Relaxed structures: P63/mmc Os(10-10) on Fm-3m Fe3Si(100)

4 cells of Os(10-10) on 3 of Fe3Si(100), with [1-210] along [001]; the film is strained by +2.8% and −2.5% in the plane and −0.1% along its normal. The learned potential PET-MAD placed the film on the substrate, for up to three pairs of terminations. DFT then relaxed up to 6 Å on each side of the interface, with the rest of the substrate held and the rest of the film rigid, and the same atoms of each slab alone.

The interface (Fe45Os40Si15), relaxed in r2SCAN+rVV10:
100
Lattice="3.9658 3.9658 0 -7.9316 3.9658 0 0 0 38.4" pbc="T T F"
Si 0 0 6.953
Fe -1.983 1.983 6.953
Fe 1.983 1.983 6.953
Si -3.966 3.966 6.953
Si 0 3.966 6.953
Fe -1.983 5.949 6.953
Fe -3.966 1.983 8.355
Fe 0 1.983 8.355
Fe -5.949 3.966 8.355
Fe -1.983 3.966 8.355
Fe 1.983 3.966 8.355
Fe -3.966 5.949 8.355
Fe 0 0 9.758
Si -1.983 1.983 9.758
Si 1.983 1.983 9.758
Fe -3.966 3.966 9.758
Fe 0 3.966 9.758
Si -1.983 5.949 9.758
Fe -3.966 1.983 11.16
Fe 0 1.983 11.16
Fe -5.949 3.966 11.16
Fe -1.983 3.966 11.16
Fe 1.983 3.966 11.16
Fe -3.966 5.949 11.16
Si 0 0 12.562
Fe -1.983 1.983 12.562
Fe 1.983 1.983 12.562
Si -3.966 3.966 12.562
Si 0 3.966 12.562
Fe -1.983 5.949 12.562
Fe -3.966 1.983 13.964
Fe 0 1.983 13.964
Fe -5.949 3.966 13.964
Fe -1.983 3.966 13.964
Fe 1.983 3.966 13.964
Fe -3.966 5.949 13.964
Fe 0 3.966 15.349
Si -1.983 1.983 15.362
Fe -3.989 3.989 15.368
Si -5.921 5.92 15.351
Si -2.011 5.978 15.351
Fe -3.943 7.909 15.368
Fe 0.046 1.949 16.733
Fe -4.012 2.016 16.733
Fe 2.017 3.92 16.732
Fe -2.017 4.011 16.731
Fe -5.949 3.966 16.844
Fe -3.966 5.949 16.846
Fe -1.983 1.983 17.985
Si 0 3.966 17.973
Si -0.007 0.007 18.213
Si -3.959 3.959 18.212
Fe 1.975 1.989 18.267
Fe -1.976 5.942 18.267
Fe -0.154 2.12 19.565
Fe -1.846 3.81 19.565
Fe 1.844 4.121 19.565
Fe 0.153 5.811 19.565
Fe -5.949 3.965 19.828
Fe -3.966 5.948 19.828
Os 1.549 2.412 21.349
Os -1.551 5.519 21.349
Os -0.429 0.424 21.366
Os -3.54 3.54 21.366
Os -0.99 2.978 22.095
Os 0.987 4.953 22.095
Os -5.95 3.966 22.283
Os -3.967 5.948 22.283
Os 0.486 1.49 23.745
Os -4.454 2.475 23.745
Os 2.473 3.477 23.745
Os -2.475 4.454 23.745
Os -1.984 1.983 24.451
Os -0.001 3.966 24.455
Os -4.96 4.958 24.537
Os -2.974 6.939 24.537
Os -0.505 0.503 26.1
Os 1.478 2.486 26.105
Os -3.463 3.462 26.1
Os -1.48 5.445 26.105
Os -0.993 2.974 26.882
Os -5.95 3.965 26.882
Os 0.99 4.957 26.882
Os -3.968 5.948 26.882
Os 0.495 1.487 28.484
Os -4.462 2.478 28.484
Os 2.478 3.47 28.484
Os -2.479 4.461 28.484
Os -1.982 1.982 29.27
Os 0.001 3.965 29.27
Os -4.956 4.957 29.27
Os -2.973 6.94 29.27
Os -0.492 0.499 30.832
Os 1.491 2.482 30.832
Os -3.466 3.473 30.832
Os -1.483 5.456 30.832
Os -0.99 2.979 31.493
Os -5.947 3.97 31.493
Os 0.993 4.962 31.493
Os -3.964 5.953 31.493

The strained slab of P63/mmc Os(10-10) alone (Os40), relaxed in r2SCAN+rVV10:
40
Lattice="3.9658 3.9658 0 -7.9316 3.9658 0 0 0 23.04" pbc="T T F"
Os -0.501 0.494 6.491
Os 1.482 2.477 6.491
Os -3.476 3.468 6.491
Os -1.493 5.452 6.491
Os -0.997 2.973 7.182
Os -5.954 3.965 7.182
Os 0.986 4.956 7.182
Os -3.971 5.947 7.182
Os 0.49 1.486 8.76
Os -4.467 2.477 8.76
Os 2.474 3.469 8.76
Os -2.484 4.46 8.76
Os -1.988 1.982 9.52
Os -0.005 3.964 9.52
Os -4.963 4.956 9.52
Os -2.98 6.939 9.52
Os -0.501 0.494 11.13
Os 1.482 2.477 11.131
Os -3.475 3.469 11.13
Os -1.493 5.452 11.13
Os -0.997 2.973 11.904
Os -5.955 3.964 11.904
Os 0.986 4.956 11.904
Os -3.972 5.947 11.904
Os 0.491 1.486 13.506
Os -4.466 2.477 13.506
Os 2.474 3.469 13.506
Os -2.483 4.46 13.506
Os -1.986 1.981 14.292
Os -0.003 3.964 14.292
Os -4.96 4.956 14.292
Os -2.978 6.939 14.292
Os -0.496 0.497 15.854
Os 1.487 2.48 15.854
Os -3.47 3.472 15.854
Os -1.487 5.455 15.854
Os -0.994 2.978 16.515
Os -5.951 3.969 16.515
Os 0.989 4.961 16.515
Os -3.968 5.952 16.515
